Relaxed structures: P42/mnm GeO2(100) on C2/m Sc2Si2O7(110)

4 cells of GeO2(100) on 2 of Sc2Si2O7(110), with [01-1] along [1-10]; the film is strained by +2.0% and −3.8% in the plane and +1.3% along its normal. The learned potential PET-MAD placed the film on the substrate, for up to three pairs of terminations. DFT then relaxed up to 6 Å on each side of the interface, with the rest of the substrate held and the rest of the film rigid, and the same atoms of each slab alone.

The interface (32 Ge, 120 O, 16 Sc and 16 Si atoms), relaxed in r2SCAN+rVV10:
184
Lattice="-0.7165 5.3045 0 -9.362 0 0 0 0 53.76" pbc="T T F"
O -5.078 2.594 7.376
O -0.397 2.594 7.376
O -6.735 0.288 7.612
O -2.054 0.288 7.612
Sc -8.335 3.838 8.048
Sc -3.654 3.838 8.048
Si -5.978 1.568 8.258
Si -1.297 1.568 8.258
O -7.084 2.558 9.025
O -2.403 2.558 9.025
O -5.012 1.012 9.459
O -0.331 1.012 9.459
O -8.975 4.141 9.912
O -4.294 4.141 9.912
Si -9.148 0.021 10.603
Si -4.467 0.021 10.603
Sc -7.566 2.886 11.043
Sc -2.885 2.886 11.043
O -6.446 4.656 11.385
O -1.765 4.656 11.385
O -8.231 0.978 11.554
O -3.55 0.978 11.554
O -6.169 2.13 12.535
O -1.488 2.13 12.535
O -8.702 3.803 12.536
O -4.021 3.803 12.536
Sc -6.831 0.199 12.966
Sc -2.15 0.199 12.966
Si -5.24 3.158 13.399
Si -0.559 3.158 13.399
O -6.169 4.277 14.14
O -1.488 4.277 14.14
O -9.171 2.305 14.54
O -4.49 2.305 14.54
O -7.492 0.332 14.94
O -2.812 0.332 14.94
Si -8.421 1.452 15.681
Si -3.74 1.452 15.681
Sc -6.831 4.41 16.114
Sc -2.15 4.41 16.114
O -4.959 0.806 16.545
O -0.278 0.806 16.545
O -7.492 2.479 16.546
O -2.812 2.479 16.546
O -5.452 3.63 17.623
O -0.771 3.63 17.623
O -7.986 5.303 17.624
O -3.305 5.303 17.624
Sc -6.114 1.7 18.054
Sc -1.433 1.7 18.054
Si -9.204 4.657 18.487
Si -4.523 4.657 18.487
O -9.417 0.473 19.228
O -4.736 0.473 19.228
O -8.455 3.804 19.628
O -3.774 3.804 19.628
O -6.776 1.832 20.028
O -2.095 1.832 20.028
Si -7.705 2.951 20.769
Si -3.024 2.951 20.769
Sc -5.397 0.605 21.202
Sc -0.717 0.605 21.202
O -4.244 2.293 21.606
O -6.765 3.964 21.633
O -8.916 2.321 21.654
O -2.095 3.958 21.654
O -9.427 5.14 22.617
O -4.696 5.131 22.585
O -6.511 1.442 22.796
O -1.804 1.463 22.781
Sc -5.362 3.216 23.072
Sc -0.686 3.22 23.18
Si -3.056 0.765 23.55
Si -7.788 0.79 23.573
O -3.949 1.948 24.235
O -8.666 1.945 24.329
O -7.986 5.027 24.669
O -3.207 5.046 24.657
O -5.864 3.523 25.035
O -1.174 3.515 25.255
Si -6.951 4.505 25.812
Si -2.324 4.521 25.931
Sc -4.664 2.245 26.058
Sc -9.272 2.266 26.256
O -5.468 0.474 26.423
O -0.884 0.509 26.597
O -7.759 3.505 26.782
O -3.318 3.526 26.762
O -9.095 2.402 28.788
O -3.905 0.002 28.875
O -6.466 1.283 28.878
O -2.022 3.991 29.001
Ge -5.437 0.099 29.792
Ge -7.973 1.368 29.83
Ge -3.608 4.125 29.787
Ge -1.138 2.695 29.881
O -5.299 3.707 30.523
O -7.845 5.013 30.545
O -0.262 1.058 30.644
O -2.807 2.337 30.556
O -4.953 1.12 31.245
O -7.463 2.469 31.211
O -0.605 3.76 31.269
O -3.139 5.097 31.273
Ge -3.273 1.305 32.037
Ge -5.78 2.643 32.003
Ge -8.301 3.961 32.039
Ge -1.464 5.281 32.062
O -6.653 4.096 32.844
O -8.461 0.104 32.878
O -1.633 1.44 32.879
O -4.146 2.772 32.852
O -3.794 0.117 33.435
O -6.31 1.447 33.426
O -8.824 2.767 33.437
O -1.986 4.095 33.441
Ge -7.946 1.31 34.263
Ge -1.104 2.636 34.263
Ge -3.624 3.962 34.263
Ge -6.143 5.289 34.263
O -0.215 1.184 35.108
O -2.735 2.511 35.108
O -5.254 3.837 35.108
O -7.774 5.163 35.108
O -4.896 1.184 35.647
O -7.416 2.51 35.647
O -0.573 3.836 35.647
O -3.093 5.162 35.647
Ge -3.265 1.31 36.492
Ge -5.785 2.637 36.492
Ge -8.305 3.963 36.492
Ge -1.462 5.289 36.492
O -8.476 0.11 37.337
O -1.634 1.436 37.337
O -4.153 2.762 37.337
O -6.673 4.088 37.337
O -3.795 0.11 37.874
O -6.315 1.436 37.874
O -8.834 2.762 37.874
O -1.992 4.088 37.874
Ge -7.946 1.31 38.719
Ge -1.104 2.636 38.719
Ge -3.624 3.962 38.719
Ge -6.143 5.289 38.719
O -0.215 1.184 39.564
O -2.735 2.511 39.564
O -5.254 3.837 39.564
O -7.774 5.163 39.564
O -4.896 1.184 40.102
O -7.416 2.51 40.102
O -0.573 3.836 40.102
O -3.093 5.162 40.102
Ge -3.265 1.31 40.947
Ge -5.785 2.637 40.947
Ge -8.305 3.963 40.947
Ge -1.462 5.289 40.947
O -8.473 0.113 41.782
O -1.631 1.44 41.782
O -4.151 2.766 41.782
O -6.67 4.092 41.782
O -3.789 0.109 42.346
O -6.309 1.435 42.346
O -8.829 2.761 42.346
O -1.986 4.088 42.346
Ge -7.951 1.309 43.174
Ge -1.108 2.635 43.174
Ge -3.628 3.961 43.174
Ge -6.148 5.287 43.174
O -0.263 1.122 43.968
O -2.783 2.448 43.968
O -5.302 3.774 43.968
O -7.822 5.1 43.968
O -4.964 1.039 44.641
O -7.484 2.365 44.641
O -0.641 3.691 44.641
O -3.161 5.017 44.641
Ge -0.765 0.077 45.391
Ge -3.284 1.404 45.391
Ge -5.804 2.73 45.391
Ge -8.324 4.056 45.391
O -1.79 1.221 46.36
O -4.309 2.547 46.36
O -6.829 3.874 46.36
O -9.349 5.2 46.36

The strained slab of P42/mnm GeO2(100) alone (32 Ge and 64 O atoms), relaxed in r2SCAN+rVV10:
96
Lattice="-0.7165 5.3045 0 -9.362 0 0 0 0 30.72" pbc="T T F"
O -6.489 1.254 6.616
O -9.008 2.58 6.615
O -2.166 3.905 6.615
O -4.685 5.233 6.616
Ge -5.463 0.106 7.579
Ge -7.984 1.431 7.579
Ge -1.141 2.758 7.579
Ge -3.661 4.083 7.577
O -0.294 1.059 8.33
O -2.812 2.387 8.332
O -5.331 3.712 8.332
O -7.85 5.038 8.334
O -4.959 1.143 9.004
O -7.478 2.469 9.001
O -0.633 3.794 9.003
O -3.155 5.12 9.001
Ge -0.762 0.002 9.792
Ge -3.282 1.328 9.793
Ge -5.802 2.655 9.793
Ge -8.32 3.981 9.795
O -8.484 0.13 10.625
O -1.641 1.453 10.627
O -4.161 2.782 10.623
O -6.679 4.108 10.626
O -3.806 0.134 11.19
O -6.325 1.462 11.19
O -8.846 2.785 11.19
O -2.003 4.114 11.19
Ge -5.443 0.003 12.02
Ge -7.962 1.329 12.02
Ge -1.12 2.655 12.02
Ge -3.639 3.981 12.02
O -0.231 1.203 12.864
O -2.75 2.529 12.864
O -5.27 3.855 12.864
O -7.79 5.181 12.864
O -4.912 1.202 13.403
O -7.432 2.529 13.403
O -0.589 3.855 13.403
O -3.109 5.181 13.403
Ge -0.761 0.003 14.248
Ge -3.281 1.329 14.248
Ge -5.801 2.655 14.248
Ge -8.32 3.981 14.248
O -8.492 0.128 15.093
O -1.65 1.454 15.093
O -4.169 2.78 15.093
O -6.689 4.106 15.093
O -3.811 0.128 15.631
O -6.33 1.454 15.631
O -8.85 2.78 15.631
O -2.008 4.106 15.631
Ge -5.443 0.003 16.475
Ge -7.962 1.329 16.475
Ge -1.12 2.655 16.475
Ge -3.639 3.981 16.475
O -0.231 1.203 17.32
O -2.75 2.529 17.32
O -5.27 3.855 17.32
O -7.79 5.181 17.32
O -4.912 1.202 17.858
O -7.432 2.529 17.858
O -0.589 3.855 17.858
O -3.109 5.181 17.858
Ge -0.761 0.003 18.703
Ge -3.281 1.329 18.703
Ge -5.801 2.655 18.703
Ge -8.32 3.981 18.703
O -8.489 0.132 19.538
O -1.647 1.458 19.538
O -4.167 2.784 19.538
O -6.686 4.11 19.538
O -3.805 0.127 20.102
O -6.325 1.454 20.102
O -8.844 2.78 20.102
O -2.002 4.106 20.102
Ge -5.447 0.001 20.93
Ge -7.967 1.327 20.93
Ge -1.124 2.654 20.93
Ge -3.644 3.98 20.93
O -0.279 1.14 21.724
O -2.798 2.466 21.724
O -5.318 3.792 21.724
O -7.838 5.119 21.724
O -4.98 1.057 22.397
O -7.5 2.383 22.397
O -0.657 3.709 22.397
O -3.177 5.036 22.397
Ge -0.781 0.096 23.147
Ge -3.3 1.422 23.147
Ge -5.82 2.748 23.147
Ge -8.339 4.074 23.147
O -1.806 1.24 24.116
O -4.325 2.566 24.116
O -6.845 3.892 24.116
O -9.364 5.218 24.116
